Relaxed structures: R3m GeTe(11-20) on P42/nmc HfO2(001)

3 cells of GeTe(11-20) on 6 of HfO2(001), with [1-100] along [100]; the film is strained by −0.5% and −1.5% in the plane and +0.4% along its normal. The learned potential PET-MAD placed the film on the substrate, for up to three pairs of terminations. DFT then relaxed up to 6 Å on each side of the interface, with the rest of the substrate held and the rest of the film rigid, and the same atoms of each slab alone.

The interface (33 Ge, 42 Hf, 84 O and 33 Te atoms), relaxed in r2SCAN+rVV10:
192
Lattice="7.1284 0 0 0 10.6927 0 0 0 56" pbc="T T F"
O 1.755 0.008 7.538
O 5.319 0.008 7.538
O 1.755 3.572 7.538
O 5.319 3.572 7.538
O 1.755 7.136 7.538
O 5.319 7.136 7.538
Hf 1.76 1.789 8.482
Hf 5.324 1.789 8.482
Hf 1.76 5.354 8.482
Hf 5.324 5.354 8.482
Hf 1.76 8.918 8.482
Hf 5.324 8.918 8.482
O 3.543 1.791 9.416
O 7.107 1.791 9.416
O 3.543 5.355 9.416
O 7.107 5.355 9.416
O 3.543 8.92 9.416
O 7.107 8.92 9.416
O 1.761 0.007 10.147
O 5.325 0.007 10.147
O 1.761 3.571 10.147
O 5.325 3.571 10.147
O 1.761 7.135 10.147
O 5.325 7.135 10.147
Hf 3.541 0.001 11.12
Hf 7.105 0.001 11.12
Hf 3.541 3.565 11.12
Hf 7.105 3.565 11.12
Hf 3.541 7.129 11.12
Hf 7.105 7.129 11.12
O 3.56 1.783 12.119
O 7.124 1.783 12.119
O 3.56 5.347 12.119
O 7.124 5.347 12.119
O 3.56 8.911 12.119
O 7.124 8.911 12.119
O 1.784 0 12.717
O 5.348 0 12.717
O 1.784 3.564 12.717
O 5.348 3.564 12.717
O 1.784 7.129 12.717
O 5.348 7.129 12.717
Hf 1.782 1.782 13.73
Hf 5.346 1.782 13.73
Hf 1.782 5.346 13.73
Hf 5.346 5.346 13.73
Hf 1.782 8.911 13.73
Hf 5.346 8.911 13.73
O 0 1.782 14.768
O 3.564 1.782 14.768
O 0 5.346 14.768
O 3.564 5.346 14.768
O 0 8.911 14.768
O 3.564 8.911 14.768
O 1.782 0 15.268
O 5.346 0 15.268
O 1.782 3.564 15.268
O 5.346 3.564 15.268
O 1.782 7.128 15.268
O 5.346 7.128 15.268
Hf 0 0 16.306
Hf 3.564 0 16.306
Hf 0 3.564 16.306
Hf 3.564 3.564 16.306
Hf 0 7.128 16.306
Hf 3.564 7.128 16.306
O 0 1.782 17.345
O 3.564 1.782 17.345
O 0 5.346 17.345
O 3.564 5.346 17.345
O 0 8.911 17.345
O 3.564 8.911 17.345
O 1.782 0 17.844
O 5.346 0 17.844
O 1.782 3.564 17.844
O 5.346 3.564 17.844
O 1.782 7.128 17.844
O 5.346 7.128 17.844
Hf 1.782 1.782 18.883
Hf 5.346 1.782 18.883
Hf 1.782 5.346 18.883
Hf 5.346 5.346 18.883
Hf 1.782 8.911 18.883
Hf 5.346 8.911 18.883
O 3.565 1.722 19.861
O 7.124 1.841 19.91
O 7.126 5.301 19.861
O 3.563 5.376 19.926
O 0.006 8.896 19.901
O 3.566 8.929 19.893
O 1.735 0.031 20.479
O 5.347 0.006 20.467
O 1.81 3.566 20.494
O 5.303 3.589 20.534
O 1.752 7.125 20.481
O 5.328 7.14 20.484
Hf 3.566 0.033 21.447
Hf 0.028 3.573 21.448
Hf 7.118 0.057 21.491
Hf 3.569 3.668 21.544
Hf 3.552 7.166 21.473
Hf 7.12 7.201 21.489
O 3.447 1.833 22.375
O 6.993 5.373 22.364
O 3.122 8.93 22.375
O 6.763 8.98 22.435
O 6.823 1.815 22.463
O 3.266 5.436 22.524
O 1.455 0.08 23.228
O 1.374 3.529 23.242
O 5.051 7.153 23.218
O 4.916 10.668 23.215
O 1.375 7.215 23.266
O 4.881 3.68 23.404
Hf 4.689 1.791 24.129
Hf 1.2 5.372 24.074
Hf 5.383 8.936 24.139
Hf 1.811 8.983 24.126
Hf 1.097 1.788 24.234
Hf 4.738 5.472 24.31
O 2.95 1.815 25.046
O 6.626 5.365 25.02
O 3.563 8.862 25.007
O 6.455 1.554 25.08
O 7.121 8.99 25.108
O 2.91 5.371 25.178
Te 4.862 6.898 27.385
Te 0.16 3.387 27.543
Te 2.337 10.54 27.537
Ge 2.696 5.336 27.591
Ge 5.086 1.831 27.674
Ge 0.21 8.911 27.727
Ge 6.122 5.372 29.346
Ge 1.331 1.81 29.446
Te 3.711 3.345 29.525
Te 1.312 6.941 29.536
Ge 3.596 9.015 29.455
Te 5.983 10.56 29.545
Te 0.083 3.43 31.698
Te 4.838 6.985 31.67
Te 2.449 10.531 31.67
Ge 4.929 1.968 31.764
Ge 2.538 5.543 31.757
Ge 0.143 9.07 31.765
Ge 1.267 1.966 33.748
Ge 6.02 5.53 33.748
Ge 3.643 9.095 33.748
Te 3.616 3.43 33.754
Te 1.24 6.994 33.754
Te 5.992 10.558 33.754
Ge 4.832 1.966 35.845
Ge 2.455 5.53 35.845
Ge 0.079 9.095 35.845
Te 0.051 3.43 35.85
Te 4.804 6.994 35.85
Te 2.428 10.558 35.85
Ge 1.267 1.966 37.942
Te 3.616 3.43 37.948
Ge 6.02 5.53 37.942
Te 1.24 6.994 37.948
Ge 3.643 9.095 37.942
Te 5.992 10.558 37.948
Ge 4.832 1.966 40.039
Te 0.051 3.43 40.045
Ge 2.455 5.53 40.039
Te 4.804 6.994 40.045
Ge 0.079 9.095 40.039
Te 2.428 10.558 40.045
Ge 1.267 1.966 42.136
Te 3.616 3.43 42.142
Ge 6.02 5.53 42.136
Te 1.24 6.994 42.142
Ge 3.643 9.095 42.136
Te 5.992 10.558 42.142
Ge 4.915 1.956 44.115
Ge 2.539 5.52 44.115
Ge 0.163 9.085 44.115
Te 0.07 3.413 44.202
Te 4.822 6.978 44.202
Te 2.446 10.542 44.202
Te 3.635 3.388 46.357
Te 1.258 6.952 46.357
Te 6.011 10.516 46.357
Ge 1.302 1.776 46.572
Ge 6.054 5.34 46.572
Ge 3.678 8.904 46.572
Ge 5.004 1.798 48.176
Ge 2.627 5.362 48.176
Ge 0.251 8.927 48.176
Te 0.057 3.374 48.458
Te 4.809 6.938 48.458
Te 2.433 10.502 48.458

The strained slab of R3m GeTe(11-20) alone (33 Ge and 33 Te atoms), relaxed in r2SCAN+rVV10:
66
Lattice="7.1284 0 0 0 10.6927 0 0 0 34.56" pbc="T T F"
Te 0.01 3.278 6.819
Te 4.764 6.845 6.82
Te 2.388 10.409 6.816
Ge 4.983 1.726 7.05
Ge 2.608 5.292 7.052
Ge 0.232 8.858 7.051
Ge 1.261 1.695 8.694
Ge 6.014 5.261 8.694
Ge 3.635 8.827 8.693
Te 3.595 3.299 8.875
Te 1.218 6.864 8.875
Te 5.97 10.428 8.875
Te 0.029 3.336 11.013
Te 4.781 6.9 11.013
Te 2.405 10.464 11.014
Ge 4.878 1.894 11.121
Ge 2.501 5.459 11.121
Ge 0.125 9.023 11.121
Ge 1.222 1.898 13.09
Te 3.57 3.362 13.096
Ge 5.974 5.462 13.09
Te 1.194 6.926 13.096
Ge 3.598 9.027 13.09
Te 5.946 10.49 13.096
Ge 4.786 1.898 15.187
Te 0.006 3.362 15.193
Ge 2.409 5.462 15.187
Te 4.758 6.926 15.193
Ge 0.033 9.027 15.187
Te 2.382 10.49 15.193
Ge 1.222 1.898 17.284
Te 3.57 3.362 17.29
Ge 5.974 5.462 17.284
Te 1.194 6.926 17.29
Ge 3.598 9.027 17.284
Te 5.946 10.49 17.29
Ge 4.786 1.898 19.381
Te 0.006 3.362 19.387
Ge 2.409 5.462 19.381
Te 4.758 6.926 19.387
Ge 0.033 9.027 19.381
Te 2.382 10.49 19.387
Ge 1.222 1.898 21.478
Te 3.57 3.362 21.484
Ge 5.974 5.462 21.478
Te 1.194 6.926 21.484
Ge 3.598 9.027 21.478
Te 5.946 10.49 21.484
Ge 4.869 1.888 23.457
Te 0.024 3.345 23.544
Ge 2.493 5.452 23.457
Te 4.776 6.91 23.544
Ge 0.117 9.016 23.457
Te 2.4 10.474 23.544
Te 3.589 3.319 25.699
Te 1.213 6.884 25.699
Te 5.965 10.448 25.699
Ge 1.256 1.708 25.914
Ge 6.008 5.272 25.914
Ge 3.632 8.836 25.914
Ge 4.958 1.73 27.519
Ge 2.582 5.294 27.519
Ge 0.206 8.858 27.519
Te 0.011 3.306 27.8
Te 4.763 6.87 27.8
Te 2.387 10.434 27.8
